Relaxed surfaces of Bi4O7 (P-1)

Miller indices refer to the conventional cell with roughly a = 6.7 Å, b = 7.0 Å, c = 7.8 Å, alpha = 72.6°, beta = 88.8°, gamma = 76.9°. A slab's termination, or an adsorbate's site, needn't be the most stable one. Unless it was free, the lattice is the bulk crystal's, which may come from another functional.

A (02-1) slab (32 Bi and 56 O atoms), relaxed in r2SCAN with the first 35 atoms held:
88
Lattice="6.768 0 0 -1.9441 18.8397 0 0 0 25.5472" pbc="T T F"
Bi 5.548 4.413 10.713
O 4.402 15.125 10.851
O 4.443 2.463 10.989
O -0.901 12.637 11.021
Bi -0.328 14.67 11.154
O 3.613 8.036 11.319
O 0.245 16.702 11.287
O 1.711 14.214 11.458
Bi 2.509 6.086 11.595
O -0.425 9.932 11.617
O 1.682 3.528 11.793
Bi 2.917 16.413 11.841
O 4.357 18.07 12.084
Bi 5.587 7.996 12.241
O 4.444 5.546 12.381
Bi -0.41 18.337 12.503
O 3.449 12.289 12.625
Bi 2.305 9.839 12.765
O 1.591 18.605 12.922
Bi 4.975 1.422 13.165
O -0.557 14.306 13.213
O 1.55 7.903 13.389
Bi 5.384 11.748 13.411
O 6.182 3.62 13.548
O 0.879 1.132 13.719
O 4.28 9.798 13.687
Bi 1.452 3.165 13.852
O 2.025 5.197 13.985
O 3.449 15.371 14.017
O 3.491 2.71 14.155
Bi 2.345 13.421 14.293
O -0.589 17.267 14.315
Bi 4.697 4.908 14.538
O 1.518 10.863 14.491
O -0.63 6.565 14.782
O 1.816 16.545 7.284
Bi 0.778 14.086 7.488
Bi 3.614 5.742 8.044
O 4.473 7.709 8.19
O 0.118 12.27 8.203
Bi 3.67 16.025 8.167
O 2.657 14.043 8.379
Bi -0.04 7.219 8.488
O 4.737 18.134 8.545
O 5.603 5.173 8.566
O 0.515 9.305 8.795
Bi 0.707 17.523 8.884
O 3.917 0.648 9.014
O -0.09 15.206 9.07
O 2.127 6.869 9.225
O 0.004 2.498 9.296
Bi 3.093 9.018 9.283
O 4.533 10.728 9.512
Bi 5.868 0.764 9.648
Bi -0.189 10.968 9.781
O 2.582 16.886 9.779
O 3.475 4.781 9.985
Bi 2.408 2.494 10.053
Bi 3.239 12.797 10.407
O 1.798 11.181 10.452
O -0.407 6.948 10.558
O 1.468 0.647 10.76
O 4.228 12.802 15.044
Bi -1.362 15.433 15.001
Bi 1.334 6.852 15.244
O 5.292 0.733 15.286
Bi 2.107 17.264 15.419
O 3.336 7.178 15.534
Bi 4.684 8.789 15.717
O -0.921 10.942 15.822
O 1.254 2.611 15.932
O 0.844 15.446 15.949
Bi 0.524 0.276 16.145
O 4.26 16.845 16.2
O 0.609 8.628 16.373
O 5.346 3.753 16.545
Bi 1.14 10.629 16.489
O 2.082 12.849 16.506
O 3.224 10.177 16.771
O -1.144 14.082 16.78
O 1.193 5.592 16.87
O 1.342 18.502 16.904
Bi 4.284 1.678 16.969
Bi 4.532 12.101 17.052
Bi 0.4 3.771 17.497
Bi 0.785 14.031 17.658
O 6.179 1.212 17.758
O 0.284 11.779 18.036

A (01-1) slab (24 Bi and 42 O atoms), relaxed in r2SCAN with the first 24 atoms held:
66
Lattice="6.768 0 0 -1.7802 11.8169 0 0 0 27.0888" pbc="T T F"
Bi 3.971 11.596 11.257
O 4.566 7.038 11.531
Bi -0.164 6.525 11.722
O 1.875 6.013 11.914
Bi 2.469 1.454 12.188
O 0.409 8.474 12.316
O -0.066 11.244 12.353
O 3.613 3.872 12.611
Bi 3.081 8.066 12.789
O 4.443 1.204 13.076
Bi 5.548 3.166 13.252
O 4.521 9.623 13.404
O -0.393 5.702 13.644
Bi -0.246 9.788 13.873
O 1.682 2.058 14.102
O 1.755 9.953 14.342
Bi 2.509 4.593 14.493
O 3.613 6.555 14.669
Bi 3.195 11.51 14.957
O 4.444 3.887 15.135
O -0.425 8.332 15.392
O -0.901 11.102 15.43
Bi 5.587 6.305 15.558
O 6.182 1.746 15.832
O 4.55 0.791 7.291
Bi 6.634 0.14 7.436
O 0.381 2.094 7.776
Bi 0.913 6.835 8.047
O 0.217 4.889 8.326
O 1.88 9.148 8.334
O 0.149 11.795 8.511
Bi 3.305 1.505 8.712
O 2.775 6.575 8.959
Bi 3.752 8.558 9.091
O 4.6 3.077 9.249
O 4.473 10.912 9.241
Bi -0.045 3.221 9.448
O 2.103 3.035 9.774
O -0.005 7.512 9.8
Bi 0.787 9.986 10.052
O 3.805 0.227 10.345
Bi 3.45 4.982 10.658
O 2.817 9.308 10.848
O -0.171 1.761 10.957
O 6.049 4.566 11.061
Bi 1.425 1.263 16.026
O 3.448 0.684 16.208
O 1.927 3.225 16.608
O 1.497 5.939 16.602
Bi 2.347 7.954 16.615
O 3.541 10.388 16.868
Bi 4.556 2.787 17.224
O 4.41 7.443 17.578
Bi -1.204 9.813 17.59
O 5.883 4.541 17.717
O 1.221 0.259 17.938
Bi 1.298 4.598 18.246
O 1.474 8.985 18.226
O 3.366 4.594 18.557
Bi 2.478 10.879 18.702
O 5.273 1.279 18.823
Bi 4.996 5.987 19.129
O 1.012 2.952 19.438
O 0.444 6.039 19.413
O 4.416 10.364 19.385
Bi 0.327 1.009 19.725

A (20-1) slab (32 Bi and 56 O atoms), relaxed in r2SCAN with the first 32 atoms held:
88
Lattice="7.0078 0 0 -0.7958 16.0022 0 0 0 26.7452" pbc="T T F"
O 5.911 3.36 11.186
Bi 1.321 2.879 11.346
O 3.42 2.033 11.421
Bi 6.172 5.978 11.54
O 2.099 5.539 11.572
O 5.635 8.057 11.734
Bi 3.886 9.199 11.986
O 2.138 10.34 12.239
Bi 1.601 12.419 12.432
O 5.674 12.859 12.4
O 5.149 0.362 12.551
Bi -0.556 15.519 12.627
O 1.862 15.037 12.786
Bi 4.793 2.59 12.99
O 4.714 5.315 13.003
O 0.586 1.555 13.381
O 2.912 7.923 13.364
Bi 2.724 5.797 13.52
O 2.536 3.671 13.675
O 4.861 10.039 13.659
O 0.733 6.279 14.036
Bi 0.654 9.004 14.05
O 2.79 12.559 14.253
Bi 5.208 12.077 14.413
O 0.299 11.232 14.489
O 5.985 14.737 14.639
Bi 3.051 15.177 14.607
O 3.309 1.254 14.801
Bi 1.561 2.395 15.053
O 6.82 3.537 15.306
Bi 6.283 5.615 15.5
O 3.349 6.055 15.467
Bi 1.263 3.64 7.413
O 1.375 5.86 7.604
O 0.84 1.541 7.754
O 3.626 7.298 7.976
Bi 6.247 6.58 8.073
O 6.392 4.11 8.195
O 6.124 8.85 8.465
Bi 3.913 9.417 8.466
O 4.249 12.339 8.533
O 0.691 14.582 8.634
O 1.844 10.441 8.747
Bi 1.97 12.612 8.766
Bi 0.172 0.066 8.987
O 5.327 1.024 9.278
O 2.204 3.976 9.316
Bi 4.834 3.171 9.358
Bi 2.552 6.245 9.455
O 4.769 5.692 9.821
O 0.527 6.972 9.773
O 0.078 11.924 9.977
Bi 0.311 9.598 10.061
O 3.007 8.334 10.256
O 5.205 14.707 10.296
Bi 5.121 12.599 10.375
O 4.775 10.433 10.504
O 1.107 0.825 10.672
O 2.919 12.963 10.744
Bi 3.014 15.854 10.95
O 2.105 9.646 15.452
Bi 3.957 8.69 15.785
O -0.311 8.218 15.902
Bi 1.645 11.765 16.188
O 1.69 14.7 16.254
O 0.708 1.15 16.512
O 4.455 10.668 16.491
Bi -0.505 15.025 16.662
O 2.434 3.273 16.8
O -0.621 12.874 16.773
O 4.511 15.634 16.97
Bi 5.127 2.232 17.054
O 0.601 5.752 17.185
O 5.033 4.591 17.407
Bi 2.883 5.35 17.546
O 2.739 8.056 17.61
Bi 0.735 8.456 17.683
O 0.509 10.464 17.777
O 3.51 12.938 17.826
Bi 5.179 11.738 18.122
Bi 2.729 14.99 18.228
O 3.717 1.312 18.368
O 0.337 15.195 18.495
Bi 1.597 2.097 18.645
O 6.46 2.757 18.613
Bi 6.632 4.986 18.996
O -0.254 7.524 19.114
O 1.686 4.213 19.233

A (100) slab (16 Bi and 28 O atoms), relaxed in r2SCAN with the first 15 atoms held:
44
Lattice="7.0078 0 0 2.3255 7.463 0 0 0 27.6939" pbc="T T F"
O 4.981 0.488 12.229
O 6.544 4.656 12.241
Bi 4.126 5.16 12.293
Bi 2.882 1.289 12.507
O 7.472 1.794 12.559
O 2.027 5.962 12.571
O 3.66 3.621 13.807
O 4.473 6.709 13.818
Bi 6.354 0.35 13.887
Bi 7.733 4.035 13.958
O 4.097 1.054 14.956
O 6.275 2.829 15.02
O 7.196 5.851 14.989
Bi 4.285 3.056 15.688
Bi 5.447 6.787 15.688
O 1.811 4.125 7.333
Bi 6.42 4.201 7.746
O 2.158 1.343 8.24
O 5.657 6.036 8.501
O 4.779 3.078 8.614
Bi 2.711 3.315 8.922
Bi 4.016 7.11 9.24
O 7.453 3.647 9.567
O 2.934 5.391 9.772
O 6.86 0.501 9.934
Bi 6.191 2.356 10.834
O 3.011 2.802 10.892
Bi 7.696 6.149 10.883
O 4.975 7.151 11.052
O 1.455 0.352 16.305
O 2.299 3.361 16.322
O 4.709 4.992 16.539
Bi 0.838 2.182 17.392
Bi 1.971 5.816 17.451
O 4.828 2.376 17.566
O 6.349 6.821 17.668
O 7.746 4.392 18.396
Bi 5.608 4.96 18.779
O 6.398 0.094 18.861
O 2.022 1.38 19.05
O 3.423 5.606 19.023
Bi 4.352 0.943 19.16
O 5.609 6.643 20.23
Bi 3.484 7.32 20.249

A (1-22) slab (48 Bi and 84 O atoms), relaxed in r2SCAN with the first 44 atoms held:
132
Lattice="11.9502 0 0 4.4605 14.8321 0 0 0 24.921" pbc="T T F"
O 1.826 1.074 11.118
O 5.667 3.934 11.111
O 4.635 1.03 11.171
O 4.935 12.86 11.286
Bi 13.02 3.926 11.399
O 3.29 5.476 11.372
O 8.572 11.491 11.358
Bi 6.477 2.022 11.49
Bi 7.517 5.622 11.514
Bi 2.304 7.392 11.462
O 4.688 8.65 11.49
Bi 8.707 9.438 11.49
O 12.726 10.227 11.49
Bi 15.11 11.484 11.519
Bi 9.898 13.255 11.467
Bi 11.884 0.118 11.581
O 8.842 7.385 11.622
O 14.124 13.401 11.608
O 12.479 6.016 11.695
O 8.318 3.014 11.81
O 7.287 0.111 11.869
O 11.128 2.97 11.862
O 7.294 9.501 13.059
O 10.104 9.457 13.111
O 11.135 12.361 13.052
O 5.944 6.455 13.226
O 9.58 5.086 13.299
Bi 6.539 12.353 13.34
O 8.759 13.903 13.313
Bi 3.312 0.987 13.402
O 5.697 2.245 13.431
Bi 9.715 3.033 13.431
O 1.784 3.822 13.431
Bi 10.906 6.85 13.407
Bi 11.946 10.449 13.431
Bi 4.168 5.079 13.459
O 3.182 6.996 13.549
Bi 5.402 8.546 13.522
Bi 12.986 14.049 13.454
O 9.851 0.98 13.563
O 5.998 14.444 13.635
O 12.756 8.538 13.81
O 4.647 11.398 13.803
O 13.787 11.442 13.75
O 11.075 1.878 7.303
O 8.939 3.657 7.325
O 14.536 13.738 7.433
Bi 6.53 1.663 7.624
O 6.088 8.442 7.617
Bi 8.137 9.17 7.627
O 11.149 10.52 7.565
Bi 1.291 3.521 7.722
Bi 7.692 5.264 7.743
Bi 13.974 7.562 7.671
Bi 10.229 12.45 7.733
Bi 11.763 0.04 7.825
Bi 15.359 11.423 7.792
O 11.551 14.222 7.855
O 4.558 1.184 8.002
O 2.053 5.481 8.012
O 1.649 0.997 8.069
O 6.07 3.897 8.112
O 9.252 7.351 8.094
O 8.19 11.349 8.109
O 5.197 12.997 8.072
O 13.873 9.799 8.296
Bi 9.876 2.929 9.075
O 11.738 4.066 9.097
O 12.391 7.888 9.063
O 3.517 7.461 9.18
O 2.804 3.107 9.296
O 4.657 10.45 9.286
Bi 12.093 10.119 9.388
Bi 13.208 13.991 9.395
Bi 3.204 1.01 9.521
Bi 4.476 4.842 9.45
Bi 5.358 8.46 9.541
O 14.257 12.029 9.466
Bi 6.707 12.069 9.532
O 7.301 1.669 9.563
O 8.685 5.05 9.648
O 7.98 13.804 9.641
O 10.954 0.36 9.671
Bi 10.444 6.861 9.722
O 11.252 12.126 9.667
O 7.402 9.257 9.786
O 6.171 6.495 9.908
O 10.301 9.117 10.092
O 8.122 3.355 14.829
O 12.252 5.977 15.013
O 11.02 3.215 15.135
Bi 7.979 5.611 15.199
O 7.469 12.112 15.25
O 7.171 0.346 15.254
O 9.738 7.422 15.273
O 14.903 13.5 15.28
Bi 11.716 0.403 15.389
Bi 13.065 4.012 15.38
O 11.121 10.803 15.358
Bi 15.219 11.462 15.4
O 4.165 0.443 15.455
Bi 6.33 2.353 15.533
Bi 13.947 7.63 15.471
Bi 9.676 13.313 15.526
O 1.815 2.022 15.635
O 3.668 9.365 15.625
O 2.956 5.01 15.741
O 6.685 8.406 15.824
Bi 8.547 9.542 15.846
O 6.032 4.584 15.857
O 4.55 2.673 16.625
O 10.233 1.123 16.812
O 9.171 5.121 16.827
O 12.352 8.575 16.809
O 5.736 14.307 16.849
O 4.42 6.991 16.909
O 13.865 11.288 16.919
O 4.824 11.474 16.852
Bi 3.064 1.049 17.129
Bi 6.66 12.432 17.096
O 11.332 13.082 17.066
Bi 8.194 0.022 17.188
Bi 10.731 7.207 17.178
Bi 5.181 8.951 17.199
Bi 10.285 3.302 17.294
O 12.334 4.03 17.304
Bi 4.448 4.909 17.25
Bi 11.893 10.809 17.297
O 7.273 1.951 17.356
O 8.347 13.565 17.488
O 9.484 8.815 17.596
O 7.347 10.594 17.618

A (01-1) slab (24 Bi and 42 O atoms), relaxed in r2SCAN with the first 27 atoms held:
66
Lattice="6.768 0 0 -1.7802 11.8169 0 0 0 27.9636" pbc="T T F"
Bi 3.195 11.51 11.531
O 4.444 3.887 11.708
O -0.425 8.332 11.966
O -0.901 11.102 12.004
Bi 5.587 6.305 12.132
O 6.182 1.746 12.406
Bi 1.452 1.234 12.597
O 3.491 0.721 12.789
Bi 2.305 7.98 13.062
O 2.025 3.182 13.191
O 1.55 5.952 13.228
O 3.449 10.397 13.486
Bi 4.697 2.774 13.663
O 4.28 7.73 13.951
Bi -1.384 9.691 14.127
O -0.63 4.332 14.279
O 1.223 0.41 14.519
Bi 1.37 4.496 14.748
O 1.518 8.583 14.976
O 3.371 4.661 15.216
Bi 2.345 11.119 15.368
O 5.229 1.263 15.544
Bi 4.812 6.219 15.832
O 4.28 10.413 16.009
O 1.191 3.041 16.267
O 0.715 5.811 16.304
Bi 0.436 1.013 16.433
Bi 3.674 5.027 7.543
O 5.662 4.275 7.891
O 4.527 6.869 8.157
Bi 0.008 6.351 8.301
Bi 2.542 1.378 8.881
O 2.132 5.824 8.946
O 0.511 8.258 9.143
O 0.135 11.245 9.075
O 3.538 3.718 9.253
Bi 3.146 8.073 9.431
O 4.43 1.178 9.706
Bi 5.571 3.173 9.893
O 4.569 9.572 10.05
O -0.383 5.561 10.268
Bi -0.175 9.728 10.416
O 1.666 2.107 10.664
Bi 2.439 4.64 10.972
O 1.818 9.815 11.11
O 3.596 6.742 11.172
O -0.79 8.238 16.705
Bi 1.293 7.764 16.854
O 3.415 7.487 17.179
O 1.762 9.745 17.284
Bi 3.914 2.744 17.538
O 5.022 5.111 17.733
Bi 4.623 9.355 17.948
O 3.202 0.766 18.069
O 5.893 2.528 18.277
O -0.683 10.773 18.282
Bi 0.241 4.318 18.444
O 1.167 7.065 18.83
Bi 1.313 10.779 19.004
O 3.061 3.788 19.174
O 3.421 10.479 19.2
Bi 3.946 5.698 19.509
O 5.07 8.001 19.509
O 5.939 5.34 20.211
Bi 0.059 7.548 20.525
O 0.847 9.585 20.564

A (1-11) slab (32 Bi and 56 O atoms), relaxed in r2SCAN with the first 44 atoms held:
88
Lattice="10.2318 0 0 3.8447 10.1001 0 0 0 29.7034" pbc="T T F"
Bi 10.524 6.739 11.771
Bi 1.815 1.191 12.04
O 9.035 5.157 11.953
O 4.271 0.554 12.054
O 8.066 7.811 12.145
O 9.865 1.379 12.33
Bi 6.997 5.969 12.488
O 4.682 7.326 12.743
Bi 8.272 0.212 12.92
O 5.474 3.198 13.096
Bi 3.159 4.554 13.351
O 10.523 9.144 13.509
O 2.09 2.712 13.694
Bi 8.341 9.333 13.799
O 5.886 9.969 13.786
O 11.353 5.366 13.887
Bi 9.864 3.784 14.068
O 7.866 1.627 14.434
O 13.186 9.335 14.495
Bi 4.816 8.334 14.584
O 8.154 4.941 14.734
O 6.678 7.333 14.673
Bi 6.155 2.784 15.1
O 4.667 1.202 15.281
O 3.747 6.699 15.382
Bi 11.523 7.335 15.369
O 3.697 3.856 15.474
O 9.342 7.524 15.659
Bi 2.629 2.014 15.817
O 10.545 3.37 16.071
Bi 7.748 6.356 16.248
O 4.951 9.342 16.425
Bi 9.022 0.599 16.679
O 6.154 5.189 16.837
O 11.799 8.857 17.022
Bi 3.973 5.377 17.127
O 11.749 6.014 17.114
O 6.984 1.411 17.215
Bi 9.341 9.929 17.397
O 8.818 5.38 17.823
O 7.342 7.771 17.762
Bi 10.68 4.379 17.912
O 2.31 3.377 18.001
O 3.785 0.986 18.062
O 5.95 3.77 7.459
Bi 4.658 2.157 7.555
Bi 9.6 6.215 8.005
O 7.176 6.852 8.035
O 2.896 2.952 8.189
O 11.523 5.438 8.328
O 8.513 4.592 8.843
Bi 6.287 5.213 8.887
O 4.239 5.524 9.198
O 5.177 1.36 9.387
Bi 2.462 4.384 9.617
O 9.629 7.209 9.841
Bi 7.494 8.488 10.08
Bi 8.963 3.293 10.548
O 11.096 3.326 10.484
O 6.414 6.657 10.519
O 6.509 3.927 10.559
O 5.548 9.309 10.699
Bi 3.977 7.789 10.778
O 3.541 3.3 11.194
O 12.431 5.786 11.197
Bi 5.363 2.201 11.273
O 7.253 1.402 11.5
O 12.503 8.775 11.598
O 4.071 7.354 18.392
Bi 5.554 8.836 18.366
O 9.699 2.779 18.825
Bi 7.025 3.374 18.86
O 13.194 10.089 18.886
Bi 12.178 8.17 19.01
O 10.073 8.842 19.185
Bi 3.191 2.359 19.585
O 5.019 3.226 19.567
O 10.709 5.556 19.727
Bi 8.754 6.744 19.81
O 1.735 1.052 20.16
O 7.311 5.103 20.247
Bi 9.799 1.482 20.524
O 7.714 2.467 20.72
O 2.563 3.745 20.973
Bi 11.306 5.021 21.746
O 9.977 3.413 21.923
O 9.219 5.99 21.904
Bi 7.946 4.203 22.073

A (021) slab (32 Bi and 56 O atoms), relaxed in r2SCAN with the first 34 atoms held:
88
Lattice="6.768 0 0 1.2885 15.0558 0 0 0 27.8352" pbc="T T F"
Bi 2.012 8.546 11.541
O 2.971 5.993 11.592
O 5.271 1.817 11.787
O 0.908 10.531 11.893
Bi 6.756 0.21 12.02
Bi 5.702 6.751 12.459
O 2.66 0.404 12.613
O 7.009 4.458 12.742
O 2.602 12.962 12.836
O 3.003 3.139 12.945
O 4.914 8.702 12.928
Bi 4.603 13.449 12.937
O 6.604 13.936 13.037
O 0.908 7.384 13.131
O 5.258 11.437 13.261
Bi 2.216 5.091 13.415
Bi 1.162 11.632 13.854
O 0.241 1.311 13.981
O 2.647 10.025 14.087
Bi 5.905 3.296 14.333
O 4.947 5.848 14.282
Bi 4.685 9.925 14.625
Bi 2.176 1.497 14.917
O 4.423 14.001 14.968
O 6.723 9.825 15.163
O 1.072 3.482 15.268
Bi 1.44 8.217 15.395
Bi 7.154 14.758 15.835
O 4.112 8.412 15.989
O 1.694 12.465 16.118
O 2.766 5.914 16.212
O 5.078 1.654 16.304
Bi 4.767 6.4 16.312
O 4.456 11.147 16.321
O 6.694 14.931 7.28
O 1.294 7.725 7.406
O 3.63 4.769 7.703
O 5.166 8.141 7.814
Bi 3.138 8.873 7.812
Bi 4.073 2.598 7.941
Bi 0.482 0.256 8.124
O 2.638 13.355 8.172
O 6.062 2.647 8.471
Bi 6.658 7.106 8.719
Bi 5.63 13.841 8.826
O 6.861 11.725 9.33
O 1.105 5.318 9.373
O 2.964 10.296 9.379
O 3.545 0.816 9.481
Bi 3.224 5.583 9.52
O 2.992 7.64 9.536
O 5.349 5.827 9.813
O 7.453 14.547 9.845
Bi 2.13 12.214 9.877
O 3.701 3.484 9.972
Bi 6.543 3.628 10.345
O 6.944 8.22 10.458
O 1.228 1.998 10.699
Bi 5.756 10.701 10.863
O 4.91 12.841 10.957
Bi 3.242 1.889 11.268
O 5.394 4.4 16.603
O 1.085 0.391 16.729
O 6.751 6.989 16.669
Bi 3.625 13.053 16.77
Bi 1.292 4.582 17.285
O 2.725 2.851 17.442
O 1.561 9.195 17.448
O 6.186 13.793 17.542
Bi 7.175 11.139 17.635
Bi 4.782 2.896 18.008
Bi 3.862 9.324 18.345
O 4.519 7.125 18.359
O 6.807 2.741 18.482
Bi 1.51 1.225 18.71
O 2.163 11.668 18.859
Bi 7.368 7.882 18.988
O 6.065 9.653 18.988
O 1.827 5.69 19.191
O 4.19 1.282 19.313
O 4.474 4.285 19.453
Bi 5.964 14.356 19.481
O 3.94 14.007 19.625
O 1.306 14.78 19.667
O 2.589 8.324 19.852
Bi 3.606 6.141 20.056
O 6.63 12.696 20.441
Bi 2.093 12.929 20.492

A (1-12) slab (40 Bi and 70 O atoms), relaxed in r2SCAN with the first 46 atoms held:
110
Lattice="10.8071 0 0 1.9164 12.6824 0 0 0 27.9286" pbc="T T F"
Bi 9.924 1.904 11.469
Bi 7.667 5.203 11.455
Bi 3.221 11.544 11.455
O 9.325 4.012 11.742
O 1.578 0.862 12.091
O 5.13 10.932 12.115
O 9.462 8.797 12.249
O 7.804 11.839 12.457
Bi 3.761 5.112 12.62
O 3.288 2.997 12.735
O 6.488 3.954 12.684
O 1.753 5.959 12.662
Bi 1.787 8.215 12.721
Bi 9.906 11.418 12.698
O 8.024 0.993 12.757
Bi 6.016 1.84 12.799
O 3.889 7.794 12.962
O 2.231 10.836 13.17
O 8.199 6.09 13.328
O 6.563 8.702 13.304
O 0.452 2.939 13.677
Bi 2.11 1.748 13.964
Bi 10.659 5.047 13.95
Bi 8.472 8.089 13.964
Bi 6.284 11.131 13.978
O 3.768 0.557 14.251
O 10.381 7.477 14.625
O 8.745 10.089 14.6
O 3.906 5.342 14.759
O 2.248 8.384 14.967
Bi 9.012 1.656 15.13
O 0.932 0.499 15.194
O 7.004 2.503 15.172
Bi 7.038 4.76 15.231
Bi 4.35 7.963 15.208
O 10.455 12.224 15.244
O 4.383 10.22 15.266
Bi 2.376 11.067 15.309
O 9.14 4.339 15.472
O 7.482 7.381 15.679
O 2.642 2.634 15.838
O 1.007 5.247 15.813
O 7.619 12.166 16.187
Bi 5.103 1.592 16.46
Bi 2.915 4.634 16.474
Bi 9.277 10.975 16.474
O 7.957 2.705 7.266
O 10.505 0.592 7.559
Bi 3.629 12.537 7.551
O 2.131 1.892 7.926
Bi 10.03 2.598 7.97
O 2.369 10.781 8.195
O 6.462 0.216 8.383
O 3.713 7.626 8.4
O 4.841 3.128 8.504
Bi 6.712 2.207 8.814
O 11.104 9.389 8.837
Bi 11.112 11.652 8.822
Bi 2.262 8.82 8.977
Bi 4.959 5.225 9.066
O 8.827 1.835 9.589
O 6.888 4.21 9.71
O 4.13 12.455 9.681
Bi 2.682 2.111 9.922
O 0.633 2.848 10.058
O 3.039 4.746 10.139
Bi 9.137 8.578 10.157
O 7.202 9.426 10.24
Bi 7.448 11.888 10.169
O 1.39 7.419 10.346
O 8.9 6.446 10.393
Bi 0.993 5.369 10.548
O 9.463 11.223 10.481
O 5.914 1.456 10.68
O 12.11 12.061 10.709
O 3.002 9.539 10.814
O 5.857 6.291 10.985
Bi 5.469 8.597 11.376
Bi 11.475 7.582 16.553
O 11.087 9.888 16.944
O 3.135 6.639 17.114
O 9.114 2.04 17.248
O 4.834 4.117 17.22
O 7.481 4.956 17.447
Bi 5.143 10.809 17.381
O 8.044 9.732 17.536
O 4.747 8.76 17.582
O 9.742 6.752 17.689
Bi 9.496 4.29 17.759
Bi 7.807 7.6 17.772
O 3.098 11.432 17.789
O 3.588 0.648 17.871
Bi 1.538 1.385 18.007
O 2.007 3.723 18.247
O 10.056 11.968 18.218
O 6.2 1.661 18.34
Bi 11.985 10.953 18.863
Bi 3.875 7.358 18.951
Bi 8.315 1.289 19.114
Bi 5.832 4.526 19.107
O 5.839 6.789 19.092
O 10.186 0.368 19.424
O 8.566 3.28 19.546
O 2.424 8.553 19.529
O 3.768 5.398 19.734
Bi 4.997 0.898 19.959
O 2.09 1.604 20.003
O 4.523 2.904 20.37
Bi 2.508 3.641 20.378
O 7.07 0.791 20.662
